Relaxed structures from a DFT study of these cases:
- a 2-atom Mn cluster on Cu(111)
- a single Mn adatom on Cu(111)
- a 3-atom Mn cluster on Cu(111)
- a 4-atom Mn cluster on Cu(111)
- a 5-atom Mn cluster on Cu(111)
- a 6-atom Mn cluster on Cu(111)

They can include metastable forms and reference structures, such as a clean host or a free molecule. Learned potentials proposed many of the starting structures, and made any amorphous part.

A slab (Cu64Mn5, net moment 4.7 μB), relaxed in PBEsol with the first 32 atoms held:
69
Lattice="10.08 0 0 5.04 8.7295 0 0 0 24.7222" pbc="T T F"
Cu 1.26 0.728 2.002
Cu 3.78 0.728 2.002
Cu 6.3 0.728 2.002
Cu 8.82 0.728 2.002
Cu 2.52 2.91 2.002
Cu 5.04 2.91 2.002
Cu 7.56 2.91 2.002
Cu 10.08 2.91 2.002
Cu 3.78 5.093 2.002
Cu 6.3 5.093 2.002
Cu 8.82 5.093 2.002
Cu 11.34 5.093 2.002
Cu 5.04 7.275 2.002
Cu 7.56 7.275 2.002
Cu 10.08 7.275 2.002
Cu 12.6 7.275 2.002
Cu 2.52 1.455 4.06
Cu 5.04 1.455 4.06
Cu 7.56 1.455 4.06
Cu 10.08 1.455 4.06
Cu 3.78 3.637 4.06
Cu 6.3 3.637 4.06
Cu 8.82 3.637 4.06
Cu 11.34 3.637 4.06
Cu 5.04 5.819 4.06
Cu 7.56 5.819 4.06
Cu 10.08 5.819 4.06
Cu 12.6 5.819 4.06
Cu 6.3 8.002 4.06
Cu 8.82 8.002 4.06
Cu 11.34 8.002 4.06
Cu 13.861 8.002 4.06
Cu 0.01 0.008 6.079
Cu 2.523 0.022 6.055
Cu 3.782 2.197 6.098
Cu 6.3 2.182 6.118
Cu 8.819 2.174 6.118
Cu 11.337 2.191 6.096
Cu 5.037 4.364 6.088
Cu 7.563 4.361 6.103
Cu 10.072 4.362 6.113
Cu 12.583 4.361 6.099
Cu 6.303 6.532 6.055
Cu 8.835 6.542 6.081
Cu 13.839 6.535 6.061
Cu 11.337 6.558 6.14
Cu 10.086 8.721 6.106
Cu 12.615 8.722 6.125
Cu 5.011 7.228 8.021
Cu 7.558 7.305 8.02
Cu 6.317 0.715 8.144
Cu 3.814 0.762 8.111
Cu 6.287 5.04 8.147
Cu 3.742 5.059 8.121
Cu 11.32 5.095 8.149
Cu 8.85 0.714 8.2
Cu 1.286 0.773 8.151
Cu 2.519 2.911 8.16
Cu 5.042 2.91 8.168
Cu 7.571 2.899 8.162
Cu 10.076 2.911 8.159
Cu 8.806 5.093 8.181
Cu 10.044 7.282 8.227
Cu 12.615 7.263 8.213
Mn 4.906 5.893 10.149
Mn 7.398 6.109 10.098
Mn 5.302 8.385 10.103
Mn 7.785 8.609 10.146
Mn 6.354 7.245 11.919

A slab (Cu64Mn6, net moment 0.2 μB), relaxed in r2SCAN+rVV10 with the first 32 atoms held:
70
Lattice="10.0709 0 0 5.0354 8.7217 0 0 0 24.7" pbc="T T F"
Cu 1.259 0.727 2
Cu 3.777 0.727 2
Cu 6.294 0.727 2
Cu 8.812 0.727 2
Cu 2.518 2.907 2
Cu 5.035 2.907 2
Cu 7.553 2.907 2
Cu 10.071 2.907 2
Cu 3.777 5.088 2
Cu 6.294 5.088 2
Cu 8.812 5.088 2
Cu 11.33 5.088 2
Cu 5.035 7.268 2
Cu 7.553 7.268 2
Cu 10.071 7.268 2
Cu 12.589 7.268 2
Cu 2.518 1.454 4.056
Cu 5.035 1.454 4.056
Cu 7.553 1.454 4.056
Cu 10.071 1.454 4.056
Cu 3.777 3.634 4.056
Cu 6.294 3.634 4.056
Cu 8.812 3.634 4.056
Cu 11.33 3.634 4.056
Cu 5.035 5.814 4.056
Cu 7.553 5.814 4.056
Cu 10.071 5.814 4.056
Cu 12.589 5.814 4.056
Cu 6.294 7.995 4.056
Cu 8.812 7.995 4.056
Cu 11.33 7.995 4.056
Cu 13.848 7.995 4.056
Cu 1.263 2.178 6.016
Cu 2.537 0.009 6.089
Cu 5.039 0.006 6.141
Cu 7.561 0 6.137
Cu 10.061 0.01 6.085
Cu 3.79 2.169 6.077
Cu 6.306 2.183 6.095
Cu 8.804 2.175 6.091
Cu 5.035 4.364 6.096
Cu 7.562 4.361 6.097
Cu 10.087 4.372 6.077
Cu 12.589 4.373 6.083
Cu 3.782 6.539 6.096
Cu 8.822 6.545 6.085
Cu 11.336 6.543 6.138
Cu 6.301 6.558 6.087
Cu 2.483 2.877 8.03
Cu 10.122 2.888 8.038
Cu 1.265 0.771 8.066
Cu 5.036 2.876 8.12
Cu 6.301 5.124 8.123
Cu 8.869 5.094 8.12
Cu 5.025 7.316 8.126
Cu 7.602 7.301 8.129
Cu 6.31 0.736 8.181
Cu 8.838 0.749 8.237
Cu 7.571 2.895 8.178
Cu 3.743 5.077 8.161
Cu 11.341 5.067 8.231
Cu 10.084 7.274 8.184
Cu 12.608 7.266 8.187
Cu 3.767 0.749 8.257
Mn 3.537 3.393 10.138
Mn 9.108 3.484 10.149
Mn 7.714 5.848 10.241
Mn 4.858 5.94 10.242
Mn 6.362 8.235 10.156
Mn 6.252 3.598 10.255

A slab (Cu64Mn6, net moment 0.8 μB), relaxed in r2SCAN+rVV10 with the first 32 atoms held:
70
Lattice="10.0709 0 0 5.0354 8.7217 0 0 0 24.7" pbc="T T F"
Cu 1.259 0.727 2
Cu 3.777 0.727 2
Cu 6.294 0.727 2
Cu 8.812 0.727 2
Cu 2.518 2.907 2
Cu 5.035 2.907 2
Cu 7.553 2.907 2
Cu 10.071 2.907 2
Cu 3.777 5.088 2
Cu 6.294 5.088 2
Cu 8.812 5.088 2
Cu 11.33 5.088 2
Cu 5.035 7.268 2
Cu 7.553 7.268 2
Cu 10.071 7.268 2
Cu 12.589 7.268 2
Cu 2.518 1.454 4.056
Cu 5.035 1.454 4.056
Cu 7.553 1.454 4.056
Cu 10.071 1.454 4.056
Cu 3.777 3.634 4.056
Cu 6.294 3.634 4.056
Cu 8.812 3.634 4.056
Cu 11.33 3.634 4.056
Cu 5.035 5.814 4.056
Cu 7.553 5.814 4.056
Cu 10.071 5.814 4.056
Cu 12.589 5.814 4.056
Cu 6.294 7.995 4.056
Cu 8.812 7.995 4.056
Cu 11.33 7.995 4.056
Cu 13.848 7.995 4.056
Cu 0.015 0 6.079
Cu 2.523 0.009 6.074
Cu 5.043 0 6.076
Cu 3.77 2.196 6.091
Cu 6.294 2.174 6.076
Cu 8.839 2.191 6.074
Cu 11.34 2.209 6.122
Cu 5.044 4.371 6.088
Cu 7.557 4.369 6.081
Cu 10.08 4.356 6.114
Cu 12.583 4.356 6.123
Cu 3.783 6.55 6.09
Cu 6.3 6.548 6.098
Cu 8.816 6.542 6.085
Cu 11.342 6.533 6.109
Cu 12.589 8.717 6.088
Cu 6.312 0.721 8.15
Cu 8.786 0.743 8.082
Cu 1.265 0.783 8.104
Cu 3.842 0.752 8.093
Cu 5.068 2.887 8.124
Cu 7.565 2.859 8.073
Cu 3.748 5.11 8.113
Cu 8.846 5.069 8.135
Cu 7.569 7.313 8.144
Cu 10.108 7.293 8.125
Cu 6.305 5.093 8.157
Cu 11.327 5.096 8.196
Cu 5.013 7.271 8.166
Cu 12.598 7.281 8.173
Cu 2.568 2.909 8.282
Cu 10.061 2.901 8.254
Mn 9.966 0.196 10.168
Mn 2.636 0.331 10.191
Mn 7.623 4.09 10.189
Mn 4.801 4.244 10.198
Mn 8.946 6.517 10.213
Mn 6.264 6.563 10.322

A slab (Cu64Mn6, net moment 9.5 μB), relaxed in r2SCAN+rVV10 with the first 32 atoms held:
70
Lattice="10.0709 0 0 5.0354 8.7217 0 0 0 24.7" pbc="T T F"
Cu 1.259 0.727 2
Cu 3.777 0.727 2
Cu 6.294 0.727 2
Cu 8.812 0.727 2
Cu 2.518 2.907 2
Cu 5.035 2.907 2
Cu 7.553 2.907 2
Cu 10.071 2.907 2
Cu 3.777 5.088 2
Cu 6.294 5.088 2
Cu 8.812 5.088 2
Cu 11.33 5.088 2
Cu 5.035 7.268 2
Cu 7.553 7.268 2
Cu 10.071 7.268 2
Cu 12.589 7.268 2
Cu 2.518 1.454 4.056
Cu 5.035 1.454 4.056
Cu 7.553 1.454 4.056
Cu 10.071 1.454 4.056
Cu 3.777 3.634 4.056
Cu 6.294 3.634 4.056
Cu 8.812 3.634 4.056
Cu 11.33 3.634 4.056
Cu 5.035 5.814 4.056
Cu 7.553 5.814 4.056
Cu 10.071 5.814 4.056
Cu 12.589 5.814 4.056
Cu 6.294 7.995 4.056
Cu 8.812 7.995 4.056
Cu 11.33 7.995 4.056
Cu 13.848 7.995 4.056
Cu 0.009 0.004 6.083
Cu 2.526 0.011 6.124
Cu 5.044 0.008 6.1
Cu 7.552 0 6.103
Cu 1.267 2.188 6.133
Cu 3.787 2.194 6.144
Cu 6.29 2.177 6.106
Cu 8.821 2.185 6.068
Cu 5.056 4.349 6.085
Cu 2.524 4.363 6.075
Cu 7.564 4.376 6.057
Cu 10.06 4.352 6.081
Cu 3.79 6.539 6.081
Cu 6.303 6.548 6.084
Cu 8.813 6.55 6.101
Cu 11.338 6.551 6.07
Cu 8.83 0.772 8.097
Cu 7.57 2.974 8.056
Cu 3.817 5.041 8.093
Cu 6.347 5.087 8.11
Cu 8.82 5.104 8.144
Cu 11.283 5.078 8.063
Cu 12.623 7.224 8.141
Cu 5.089 7.272 8.127
Cu 10.063 7.265 8.129
Cu 1.26 0.736 8.182
Cu 3.789 0.736 8.172
Cu 6.281 0.732 8.199
Cu 2.52 2.941 8.2
Cu 10.064 2.918 8.19
Cu 7.565 7.276 8.173
Cu 5.076 2.919 8.254
Mn 7.586 1.743 10.15
Mn 12.503 5.355 10.15
Mn 5.126 5.701 10.199
Mn 11.333 7.867 10.244
Mn 14.047 8.158 10.179
Mn 13.267 6.801 12.155

A slab (Cu64Mn6, net moment 9.5 μB), relaxed in r2SCAN+rVV10 with the first 32 atoms held:
70
Lattice="10.0709 0 0 5.0354 8.7217 0 0 0 24.7" pbc="T T F"
Cu 1.259 0.727 2
Cu 3.777 0.727 2
Cu 6.294 0.727 2
Cu 8.812 0.727 2
Cu 2.518 2.907 2
Cu 5.035 2.907 2
Cu 7.553 2.907 2
Cu 10.071 2.907 2
Cu 3.777 5.088 2
Cu 6.294 5.088 2
Cu 8.812 5.088 2
Cu 11.33 5.088 2
Cu 5.035 7.268 2
Cu 7.553 7.268 2
Cu 10.071 7.268 2
Cu 12.589 7.268 2
Cu 2.518 1.454 4.056
Cu 5.035 1.454 4.056
Cu 7.553 1.454 4.056
Cu 10.071 1.454 4.056
Cu 3.777 3.634 4.056
Cu 6.294 3.634 4.056
Cu 8.812 3.634 4.056
Cu 11.33 3.634 4.056
Cu 5.035 5.814 4.056
Cu 7.553 5.814 4.056
Cu 10.071 5.814 4.056
Cu 12.589 5.814 4.056
Cu 6.294 7.995 4.056
Cu 8.812 7.995 4.056
Cu 11.33 7.995 4.056
Cu 13.848 7.995 4.056
Cu 2.522 0.002 6.067
Cu 5.038 0.004 6.133
Cu 7.558 0.01 6.145
Cu 3.76 2.169 6.082
Cu 6.294 2.179 6.076
Cu 8.827 2.164 6.083
Cu 11.336 2.193 6.056
Cu 5.037 4.367 6.07
Cu 7.56 4.354 6.08
Cu 10.073 4.365 6.084
Cu 12.582 4.367 6.101
Cu 6.286 6.538 6.102
Cu 8.814 6.542 6.084
Cu 11.332 6.549 6.125
Cu 13.848 6.546 6.1
Cu 15.096 8.714 6.105
Cu 1.267 0.788 8.053
Cu 2.515 2.918 8.143
Cu 4.98 2.893 8.065
Cu 7.587 2.853 8.092
Cu 10.113 2.901 8.108
Cu 6.317 5.036 8.142
Cu 3.755 5.077 8.128
Cu 8.852 5.088 8.127
Cu 7.558 7.311 8.095
Cu 3.76 0.733 8.189
Cu 6.286 0.754 8.203
Cu 11.328 5.089 8.176
Cu 5.009 7.263 8.199
Cu 10.059 7.271 8.184
Cu 12.587 7.27 8.175
Cu 8.844 0.731 8.258
Mn 6.209 3.161 10.15
Mn 8.901 3.523 10.198
Mn 5.02 5.671 10.244
Mn 7.731 5.982 10.179
Mn 6.293 8.282 10.15
Mn 6.966 4.607 12.152

A slab (Cu64Mn6, net moment 1 μB), relaxed in RPBE with the first 32 atoms held:
70
Lattice="10.3891 0 0 5.1946 8.9972 0 0 0 25.4805" pbc="T T F"
Cu 1.299 0.75 2.063
Cu 3.896 0.75 2.063
Cu 6.493 0.75 2.063
Cu 9.091 0.75 2.063
Cu 2.598 2.999 2.063
Cu 5.194 2.999 2.063
Cu 7.792 2.999 2.063
Cu 10.389 2.999 2.063
Cu 3.896 5.249 2.063
Cu 6.493 5.249 2.063
Cu 9.091 5.249 2.063
Cu 11.688 5.249 2.063
Cu 5.194 7.498 2.063
Cu 7.792 7.498 2.063
Cu 10.389 7.498 2.063
Cu 12.987 7.498 2.063
Cu 2.598 1.5 4.184
Cu 5.194 1.5 4.184
Cu 7.792 1.5 4.184
Cu 10.389 1.5 4.184
Cu 3.896 3.749 4.184
Cu 6.493 3.749 4.184
Cu 9.091 3.749 4.184
Cu 11.688 3.749 4.184
Cu 5.194 5.998 4.184
Cu 7.792 5.998 4.184
Cu 10.389 5.998 4.184
Cu 12.987 5.998 4.184
Cu 6.493 8.248 4.184
Cu 9.091 8.248 4.184
Cu 11.688 8.248 4.184
Cu 14.286 8.248 4.184
Cu 1.298 2.249 6.244
Cu 2.602 0.005 6.274
Cu 5.191 0.003 6.314
Cu 7.795 0.003 6.314
Cu 10.384 0.006 6.274
Cu 3.893 2.241 6.273
Cu 6.493 2.25 6.272
Cu 9.092 2.243 6.274
Cu 5.189 4.496 6.275
Cu 7.797 4.496 6.275
Cu 10.397 4.501 6.274
Cu 12.98 4.5 6.274
Cu 3.896 6.749 6.271
Cu 9.091 6.748 6.271
Cu 11.688 6.743 6.313
Cu 6.493 6.753 6.275
Cu 1.299 0.783 8.36
Cu 6.493 0.75 8.416
Cu 2.568 2.981 8.358
Cu 5.18 2.956 8.373
Cu 7.803 2.957 8.376
Cu 10.419 2.982 8.359
Cu 6.492 5.248 8.37
Cu 3.853 5.263 8.375
Cu 9.134 5.261 8.375
Cu 5.164 7.529 8.374
Cu 7.823 7.526 8.375
Cu 10.392 7.499 8.413
Cu 12.985 7.499 8.414
Cu 3.876 0.76 8.463
Cu 9.11 0.761 8.46
Cu 11.689 5.225 8.462
Mn 3.808 3.709 10.439
Mn 9.173 3.702 10.441
Mn 6.499 8.34 10.44
Mn 6.484 3.686 10.499
Mn 5.134 6.04 10.503
Mn 7.85 6.029 10.501

A slab (Cu64Mn6, net moment 0.3 μB), relaxed in PBEsol with the first 32 atoms held:
70
Lattice="10.08 0 0 5.04 8.7295 0 0 0 24.7222" pbc="T T F"
Cu 1.26 0.728 2.002
Cu 3.78 0.728 2.002
Cu 6.3 0.728 2.002
Cu 8.82 0.728 2.002
Cu 2.52 2.91 2.002
Cu 5.04 2.91 2.002
Cu 7.56 2.91 2.002
Cu 10.08 2.91 2.002
Cu 3.78 5.093 2.002
Cu 6.3 5.093 2.002
Cu 8.82 5.093 2.002
Cu 11.34 5.093 2.002
Cu 5.04 7.275 2.002
Cu 7.56 7.275 2.002
Cu 10.08 7.275 2.002
Cu 12.6 7.275 2.002
Cu 2.52 1.455 4.06
Cu 5.04 1.455 4.06
Cu 7.56 1.455 4.06
Cu 10.08 1.455 4.06
Cu 3.78 3.637 4.06
Cu 6.3 3.637 4.06
Cu 8.82 3.637 4.06
Cu 11.34 3.637 4.06
Cu 5.04 5.819 4.06
Cu 7.56 5.819 4.06
Cu 10.08 5.819 4.06
Cu 12.6 5.819 4.06
Cu 6.3 8.002 4.06
Cu 8.82 8.002 4.06
Cu 11.34 8.002 4.06
Cu 13.861 8.002 4.06
Cu 2.529 0.011 6.101
Cu 5.038 0.003 6.138
Cu 10.069 0.015 6.094
Cu 1.258 2.174 6.053
Cu 3.783 2.171 6.086
Cu 6.307 2.179 6.097
Cu 8.81 2.179 6.104
Cu 5.029 4.362 6.088
Cu 7.566 4.361 6.09
Cu 10.094 4.365 6.086
Cu 12.593 4.365 6.094
Cu 3.776 6.541 6.096
Cu 8.826 6.55 6.083
Cu 11.341 6.54 6.139
Cu 6.3 6.568 6.078
Cu 12.604 8.724 6.136
Cu 1.258 0.746 8.131
Cu 2.483 2.874 8.079
Cu 5.04 2.869 8.117
Cu 10.113 2.886 8.091
Cu 6.287 5.132 8.076
Cu 8.872 5.103 8.107
Cu 5 7.317 8.115
Cu 7.611 7.298 8.121
Cu 3.767 0.744 8.247
Cu 6.305 0.724 8.177
Cu 8.827 0.747 8.231
Cu 7.551 2.893 8.182
Cu 3.729 5.082 8.156
Cu 11.339 5.064 8.235
Cu 10.089 7.277 8.18
Cu 12.602 7.268 8.19
Mn 3.683 3.464 10.1
Mn 8.952 3.597 10.109
Mn 7.61 5.768 10.134
Mn 6.338 8 10.116
Mn 6.223 3.739 10.177
Mn 4.939 5.881 10.169

A slab (Cu64Mn6, net moment 9.4 μB), relaxed in RPBE with the first 32 atoms held:
70
Lattice="10.3891 0 0 5.1946 8.9972 0 0 0 25.4805" pbc="T T F"
Cu 1.299 0.75 2.063
Cu 3.896 0.75 2.063
Cu 6.493 0.75 2.063
Cu 9.091 0.75 2.063
Cu 2.598 2.999 2.063
Cu 5.194 2.999 2.063
Cu 7.792 2.999 2.063
Cu 10.389 2.999 2.063
Cu 3.896 5.249 2.063
Cu 6.493 5.249 2.063
Cu 9.091 5.249 2.063
Cu 11.688 5.249 2.063
Cu 5.194 7.498 2.063
Cu 7.792 7.498 2.063
Cu 10.389 7.498 2.063
Cu 12.987 7.498 2.063
Cu 2.598 1.5 4.184
Cu 5.194 1.5 4.184
Cu 7.792 1.5 4.184
Cu 10.389 1.5 4.184
Cu 3.896 3.749 4.184
Cu 6.493 3.749 4.184
Cu 9.091 3.749 4.184
Cu 11.688 3.749 4.184
Cu 5.194 5.998 4.184
Cu 7.792 5.998 4.184
Cu 10.389 5.998 4.184
Cu 12.987 5.998 4.184
Cu 6.493 8.248 4.184
Cu 9.091 8.248 4.184
Cu 11.688 8.248 4.184
Cu 14.286 8.248 4.184
Cu 2.596 0.007 6.25
Cu 5.193 0.003 6.313
Cu 7.796 0.008 6.322
Cu 3.882 2.241 6.269
Cu 6.493 2.248 6.264
Cu 9.103 2.237 6.272
Cu 11.685 2.263 6.259
Cu 5.194 4.5 6.257
Cu 7.8 4.491 6.263
Cu 10.393 4.498 6.271
Cu 12.988 4.507 6.289
Cu 3.904 6.749 6.296
Cu 6.484 6.748 6.278
Cu 9.095 6.747 6.261
Cu 11.691 6.753 6.304
Cu 15.576 8.99 6.291
Cu 1.3 0.807 8.329
Cu 5.145 2.973 8.332
Cu 7.813 7.538 8.32
Cu 3.872 0.755 8.426
Cu 6.481 0.766 8.432
Cu 7.813 2.939 8.351
Cu 2.589 3.009 8.379
Cu 10.407 3.002 8.398
Cu 3.891 5.234 8.409
Cu 6.511 5.21 8.357
Cu 11.694 5.248 8.411
Cu 9.137 5.258 8.369
Cu 10.383 7.499 8.423
Cu 12.987 7.495 8.412
Cu 9.114 0.753 8.476
Cu 5.172 7.508 8.463
Mn 6.439 3.515 10.415
Mn 7.894 6.125 10.412
Mn 6.613 8.425 10.424
Mn 9.061 3.746 10.496
Mn 5.27 5.909 10.532
Mn 7.206 4.864 12.397

A slab (Cu64Mn6, net moment 9.5 μB), relaxed in PBEsol with the first 32 atoms held:
70
Lattice="10.08 0 0 5.04 8.7295 0 0 0 24.7222" pbc="T T F"
Cu 1.26 0.728 2.002
Cu 3.78 0.728 2.002
Cu 6.3 0.728 2.002
Cu 8.82 0.728 2.002
Cu 2.52 2.91 2.002
Cu 5.04 2.91 2.002
Cu 7.56 2.91 2.002
Cu 10.08 2.91 2.002
Cu 3.78 5.093 2.002
Cu 6.3 5.093 2.002
Cu 8.82 5.093 2.002
Cu 11.34 5.093 2.002
Cu 5.04 7.275 2.002
Cu 7.56 7.275 2.002
Cu 10.08 7.275 2.002
Cu 12.6 7.275 2.002
Cu 2.52 1.455 4.06
Cu 5.04 1.455 4.06
Cu 7.56 1.455 4.06
Cu 10.08 1.455 4.06
Cu 3.78 3.637 4.06
Cu 6.3 3.637 4.06
Cu 8.82 3.637 4.06
Cu 11.34 3.637 4.06
Cu 5.04 5.819 4.06
Cu 7.56 5.819 4.06
Cu 10.08 5.819 4.06
Cu 12.6 5.819 4.06
Cu 6.3 8.002 4.06
Cu 8.82 8.002 4.06
Cu 11.34 8.002 4.06
Cu 13.861 8.002 4.06
Cu 2.519 0.016 6.069
Cu 5.038 0.006 6.134
Cu 7.561 0.006 6.138
Cu 3.765 2.176 6.093
Cu 6.299 2.182 6.09
Cu 8.832 2.171 6.094
Cu 11.335 2.191 6.092
Cu 5.03 4.359 6.066
Cu 7.571 4.355 6.073
Cu 10.088 4.361 6.088
Cu 12.595 4.369 6.108
Cu 3.788 6.55 6.114
Cu 6.293 6.55 6.086
Cu 8.83 6.549 6.075
Cu 11.345 6.551 6.126
Cu 15.115 8.723 6.115
Cu 1.259 0.772 8.118
Cu 2.505 2.917 8.149
Cu 4.989 2.885 8.105
Cu 7.585 2.858 8.114
Cu 6.297 5.043 8.066
Cu 8.866 5.111 8.108
Cu 7.59 7.321 8.057
Cu 3.758 0.736 8.19
Cu 6.292 0.747 8.195
Cu 8.838 0.726 8.218
Cu 10.092 2.914 8.166
Cu 3.764 5.076 8.151
Cu 11.346 5.092 8.178
Cu 5.033 7.284 8.218
Cu 10.084 7.282 8.179
Cu 12.607 7.273 8.175
Mn 7.541 5.898 10.034
Mn 6.266 3.446 10.114
Mn 6.481 8.108 10.144
Mn 8.765 3.712 10.188
Mn 5.096 5.691 10.189
Mn 6.965 4.846 11.934
